Relaxed crystal structures

Cs2RbCoF6 (Fm-3m), relaxed in r2SCAN:
{"group": "Fm-3m", "cell": {"a": 9.038}, "sites": [["Cs", "8c", 0.25, 0.25, 0.25], ["Rb", "4a", 0, 0, 0], ["Co", "4b", 0.5, 0.5, 0.5], ["F", "24e", 0.2953, 0, 0]]}

Cs2RbCoF6 (Fm-3m), no spin, relaxed in r2SCAN+U:
{"group": "Fm-3m", "cell": {"a": 9.043}, "sites": [["Cs", "8c", 0.25, 0.25, 0.25], ["Rb", "4a", 0, 0, 0], ["Co", "4b", 0.5, 0.5, 0.5], ["F", "24e", 0.2952, 0, 0]]}
